Relaxed structures from a DFT study of gaseous Ga(iPr)3; name: triisopropylgallium

They can include metastable forms and fragments. An ion may have rearranged or come apart. Learned potentials proposed many of the starting structures.

The neutral form of Ga(iPr)3 (9 C, 1 Ga and 21 H atoms, singlet), relaxed in ωB97X-D3(BJ):
31
pbc="F F F"
Ga -0.308 0.369 -0.073
C -1.358 0.48 2.673
C -1.418 -0.368 1.399
C -0.962 -1.812 1.665
H -1.729 1.505 2.505
H -0.324 0.57 3.048
H -1.961 0.04 3.489
H -2.464 -0.406 1.044
H 0.091 -1.852 1.996
H -1.562 -2.289 2.461
H -1.046 -2.447 0.767
C 0.6 -1.307 -2.209
C -0.54 -0.315 -1.923
C -1.91 -0.958 -2.155
H 1.594 -0.842 -2.093
H 0.564 -2.177 -1.529
H 0.544 -1.706 -3.239
H -0.424 0.538 -2.615
H -2.082 -1.801 -1.463
H -2.735 -0.243 -2
H -2.009 -1.357 -3.182
C 1.717 2.339 -0.896
C 1.193 1.602 0.339
C 2.306 0.786 1.018
H 0.94 2.966 -1.364
H 2.571 2.999 -0.652
H 2.066 1.632 -1.669
H 0.828 2.345 1.071
H 2.7 -0.001 0.35
H 1.954 0.288 1.938
H 3.165 1.423 1.299

The cation of Ga(iPr)3 (9 C, 1 Ga and 21 H atoms, charge +1, doublet), relaxed in ωB97X-D3(BJ):
31
pbc="F F F"
Ga 0.247 0.086 -0.333
C -1.374 0.374 2.239
C -1.079 -0.762 1.311
C -0.171 -1.874 1.745
H -1.888 1.21 1.74
H -0.475 0.744 2.753
H -2.067 0.008 3.023
H -1.893 -1.048 0.629
H 0.726 -1.508 2.268
H -0.723 -2.512 2.464
H 0.124 -2.539 0.917
C -0.759 -2.054 -2.021
C -0.612 -0.529 -1.975
C -1.946 0.204 -2.171
H 0.206 -2.577 -1.918
H -1.436 -2.426 -1.235
H -1.194 -2.361 -2.986
H 0.091 -0.211 -2.766
H -2.678 -0.054 -1.387
H -1.833 1.3 -2.182
H -2.398 -0.085 -3.134
C 1.26 2.594 0.533
C 1.652 1.109 0.554
C 2.978 0.839 -0.175
H 0.329 2.795 1.087
H 2.054 3.2 0.999
H 1.133 2.973 -0.495
H 1.727 0.763 1.596
H 2.93 1.131 -1.237
H 3.279 -0.22 -0.126
H 3.787 1.431 0.285

The anion of Ga(iPr)3 (9 C, 1 Ga and 21 H atoms, charge -1, doublet), relaxed in ωB97X-D3(BJ):
31
pbc="F F F"
Ga 0.02 -0.699 0.499
C 1.519 1.061 2.449
C 0.256 1.028 1.586
C 0.199 2.251 0.663
H 1.603 1.998 3.043
H 2.433 0.989 1.834
H 1.546 0.212 3.153
H -0.617 1.074 2.265
H 1.005 2.223 -0.093
H 0.31 3.211 1.215
H -0.754 2.303 0.11
C 2.694 -0.461 -0.871
C 1.217 -0.728 -1.164
C 1.049 -2.032 -1.946
H 3.101 -1.212 -0.169
H 2.848 0.528 -0.406
H 3.324 -0.496 -1.787
H 0.841 0.101 -1.799
H -0.007 -2.225 -2.201
H 1.629 -2.042 -2.895
H 1.392 -2.894 -1.346
C -2.227 -0.105 -1.392
C -1.938 -0.888 -0.106
C -2.915 -0.48 0.999
H -1.574 -0.421 -2.223
H -2.06 0.978 -1.252
H -3.278 -0.222 -1.736
H -2.097 -1.962 -0.322
H -2.798 0.589 1.256
H -3.979 -0.626 0.71
H -2.739 -1.052 1.926
